Relaxed structures from a DFT study of these cases:
- MoCl5 adsorbed on a full inhibitor layer of pyrrole (bound by pyrrole → C4H4N* + ½ H2; 4.7 per nm²) on bare W(110)
- the reaction [C4H3N]H* + MoCl5 → [C4H3N]MoCl4* + HCl at a full inhibitor layer of pyrrole (bound by pyrrole → C4H4N* + ½ H2; 4.7 per nm²) on bare W(110)
- the reaction MoCl5 → MoCl4* + Cl* at a full inhibitor layer of pyrrole (bound by pyrrole → C4H4N* + ½ H2; 4.7 per nm²) on bare W(110)
- the reaction MoCl5 → MoCl4* + Cl* at a full inhibitor layer of pyrrole (bound by pyrrole → C4H4N* + ½ H2; 4.7 per nm²), less one molecule per cell, on bare W(110)

They can include metastable forms and reference structures, such as a clean host or a free molecule. Learned potentials proposed many of the starting structures, and made any amorphous part.

A slab (C24Cl5H24MoN6W84, net moment 1.5 μB), relaxed in r2SCAN+rVV10 with the first 42 atoms held:
144
Lattice="12.9382 0 0 -5.9863 11.47 0 0 0 27.5" pbc="T T F"
W 3.862 0.273 6
W 11.586 0.819 6
W 6.373 1.365 6
W 1.159 1.912 6
W 8.883 2.458 6
W 3.669 3.004 6
W -1.545 3.55 6
W 6.179 4.096 6
W 0.965 4.643 6
W 8.69 5.189 6
W 3.476 5.735 6
W -1.738 6.281 6
W 5.986 6.827 6
W 0.772 7.374 6
W 8.497 7.92 6
W 3.283 8.466 6
W -1.931 9.012 6
W 5.793 9.558 6
W 0.579 10.104 6
W -4.635 10.651 6
W 3.09 11.197 6
W 0 0 8.235
W 7.724 0.546 8.235
W 2.51 1.092 8.235
W 10.235 1.639 8.235
W 5.021 2.185 8.235
W -0.193 2.731 8.235
W 7.531 3.277 8.235
W 2.317 3.823 8.235
W 10.042 4.37 8.235
W 4.828 4.916 8.235
W -0.386 5.462 8.235
W 7.338 6.008 8.235
W 2.124 6.554 8.235
W -3.09 7.101 8.235
W 4.635 7.647 8.235
W -0.579 8.193 8.235
W 7.145 8.739 8.235
W 1.931 9.285 8.235
W -3.283 9.832 8.235
W 4.441 10.378 8.235
W -0.772 10.924 8.235
W 3.878 0.286 10.414
W 3.667 3.006 10.434
W 0.572 10.098 10.45
W -4.634 10.654 10.423
W 11.571 0.817 10.464
W 6.379 1.368 10.452
W 1.144 1.919 10.452
W 8.881 2.459 10.493
W -1.557 3.553 10.516
W 6.189 4.096 10.471
W 0.955 4.651 10.467
W 8.692 5.193 10.53
W 3.467 5.723 10.485
W -1.739 6.279 10.469
W 6 6.814 10.493
W 0.766 7.347 10.508
W 8.494 7.907 10.472
W 3.278 8.435 10.48
W -1.926 8.994 10.457
W 5.776 9.547 10.451
W 3.088 11.193 10.468
W 7.767 0.528 12.619
W 2.528 1.087 12.63
W 2.292 3.78 12.629
W 10.07 4.381 12.624
W 7.163 8.734 12.609
W -3.27 9.947 12.562
W 4.435 10.347 12.623
W -0.79 10.916 12.6
W 6.918 11.448 12.593
W 5.021 2.193 12.688
W -0.171 2.67 12.679
W 7.51 3.257 12.714
W 4.834 4.949 12.661
W -3.078 7.114 12.749
W 4.603 7.623 12.662
W -0.598 8.172 12.721
W 1.847 9.26 12.698
W 10.242 1.551 12.8
W -0.368 5.38 12.799
W 2.137 6.518 12.77
W 7.369 6.024 12.917
C -3.871 8.954 14.262
C 1.217 10.884 14.336
C -0.506 1.348 14.397
C 8.958 2.799 14.394
C 4.098 3.722 14.456
N 7.665 8.807 14.633
N -0.237 10.951 14.615
C 3.673 1.455 14.736
C 2.412 2.136 14.675
N 2.653 3.541 14.661
Cl 4.686 9.079 14.679
C -0.718 9.608 14.701
C 4.759 2.436 14.79
H 10.242 4.615 14.819
C 7.436 7.411 14.817
C -3.177 7.784 14.804
C 0.444 8.745 14.822
C 1.644 9.579 14.824
C -0.42 5.001 14.933
C 8.733 6.763 14.912
N 11.152 1.404 15.039
Cl 6.794 4.663 15.041
H -4.798 11.459 14.982
C 0.152 0.272 15.07
H 7.901 1.107 15.149
H 3.702 0.485 15.209
C 9.611 3.798 15.174
Mo 4.56 5.642 15.192
Cl 2.315 6.499 15.245
H 5.465 0.142 15.33
H 1.584 1.815 15.279
H 10.894 2.349 15.327
H -1.41 6.792 15.278
H 7.221 9.447 15.282
H -1.624 9.484 15.271
N 8.357 1.999 15.392
H 2.249 4.065 15.441
H 0.403 7.821 15.374
H 8.857 5.9 15.54
H 6.649 7.202 15.524
H 2.498 9.379 15.452
H 5.526 2.395 15.555
H -2.472 7.922 15.616
H 0.428 3.102 15.687
N -0.965 6.005 15.717
C 0.008 4.064 15.9
C 11.091 0.475 16.083
C 6.259 11.245 16.114
C 9.383 3.597 16.536
C 8.581 2.465 16.629
H 10.236 0.435 16.736
H 6.492 10.475 16.837
Cl 5.178 7.175 17.036
C -0.858 5.772 17.05
Cl 3.993 4.319 17.218
C -0.249 4.54 17.196
H 9.75 4.199 17.35
H 8.165 1.979 17.498
H -1.199 6.489 17.782
H -0.005 4.055 18.127

A slab (C24H24N6W84), relaxed in r2SCAN+rVV10 with the first 42 atoms held:
138
Lattice="12.9382 0 0 -5.9863 11.47 0 0 0 25" pbc="T T F"
W 3.862 0.273 6
W 11.586 0.819 6
W 6.373 1.365 6
W 1.159 1.912 6
W 8.883 2.458 6
W 3.669 3.004 6
W -1.545 3.55 6
W 6.179 4.096 6
W 0.965 4.643 6
W 8.69 5.189 6
W 3.476 5.735 6
W -1.738 6.281 6
W 5.986 6.827 6
W 0.772 7.374 6
W 8.497 7.92 6
W 3.283 8.466 6
W -1.931 9.012 6
W 5.793 9.558 6
W 0.579 10.104 6
W -4.635 10.651 6
W 3.09 11.197 6
W 0 0 8.235
W 7.724 0.546 8.235
W 2.51 1.092 8.235
W 10.235 1.639 8.235
W 5.021 2.185 8.235
W -0.193 2.731 8.235
W 7.531 3.277 8.235
W 2.317 3.823 8.235
W 10.042 4.37 8.235
W 4.828 4.916 8.235
W -0.386 5.462 8.235
W 7.338 6.008 8.235
W 2.124 6.554 8.235
W -3.09 7.101 8.235
W 4.635 7.647 8.235
W -0.579 8.193 8.235
W 7.145 8.739 8.235
W 1.931 9.285 8.235
W -3.283 9.832 8.235
W 4.441 10.378 8.235
W -0.772 10.924 8.235
W 11.577 0.826 10.445
W 8.867 2.461 10.45
W 0.953 4.635 10.44
W 5.791 9.572 10.444
W 3.874 0.272 10.453
W 6.378 1.36 10.467
W 1.159 1.906 10.472
W 3.67 3.005 10.466
W -1.546 3.567 10.496
W 6.162 4.095 10.475
W 8.689 5.19 10.515
W 3.458 5.714 10.476
W -1.743 6.278 10.482
W 5.976 6.831 10.459
W 0.77 7.343 10.488
W 8.494 7.916 10.462
W 3.296 8.461 10.459
W -1.929 8.982 10.49
W 0.574 10.091 10.464
W -4.623 10.646 10.46
W 3.081 11.182 10.469
W 7.728 0.57 12.635
W 10.227 1.585 12.615
W 2.121 6.508 12.588
W 4.612 7.632 12.588
W 7.107 8.748 12.613
W -3.261 9.873 12.646
W 12.919 0.007 12.667
W 2.539 1.078 12.704
W 5.034 2.169 12.71
W -0.151 2.753 12.654
W 7.55 3.281 12.739
W 2.304 3.796 12.662
W 10.045 4.362 12.656
W 4.86 4.956 12.714
W 7.298 6.022 12.732
W -0.572 8.146 12.742
W 1.951 9.262 12.706
W 4.443 10.366 12.708
W -0.768 10.875 12.653
W -0.386 5.407 12.819
W -3.127 7.09 12.794
C -0.727 1.542 14.3
C -3.962 8.767 14.312
C 1.218 10.833 14.326
C 4.274 3.767 14.355
N 10.774 1.552 14.627
N 7.532 8.848 14.628
C 10.348 0.196 14.748
C 2.514 2.252 14.726
C 8.433 3.373 14.731
N 2.826 3.665 14.685
C 7.011 7.515 14.68
N -0.224 10.632 14.681
C 12.721 0.252 14.796
C 3.778 1.534 14.805
C 4.877 2.506 14.824
C 8.163 6.616 14.774
C 0.894 8.569 14.827
C -0.446 9.188 14.761
C 1.894 9.625 14.822
C 5.543 10.849 14.838
C -3.536 7.455 14.855
C -0.317 5.259 14.977
H 9.909 5.012 15.08
H 9.448 0.016 15.314
H 3.801 0.572 15.298
H 7.58 1.54 15.335
H 1.66 1.96 15.323
H 10.495 2.232 15.338
H -1.4 6.995 15.295
H 6.104 7.358 15.255
H 1.055 7.615 15.311
H 7.251 9.532 15.316
C 9.414 4.113 15.426
H 2.437 4.263 15.411
H 8.065 5.714 15.362
H 2.789 9.581 15.427
H 5.48 9.905 15.365
H 0.634 0.132 15.461
H 5.708 2.468 15.514
H -1.237 8.931 15.462
H -0.525 11.171 15.489
N 8.12 2.349 15.624
H 0.598 3.404 15.736
N -0.873 6.265 15.746
H -2.977 7.423 15.788
C 0.201 4.377 15.954
C 9.65 3.534 16.702
C 8.807 2.449 16.802
C -0.717 6.078 17.08
C -0.038 4.883 17.244
H 10.334 3.897 17.452
H 8.632 1.761 17.615
H -1.089 6.79 17.802
H 0.228 4.428 18.186
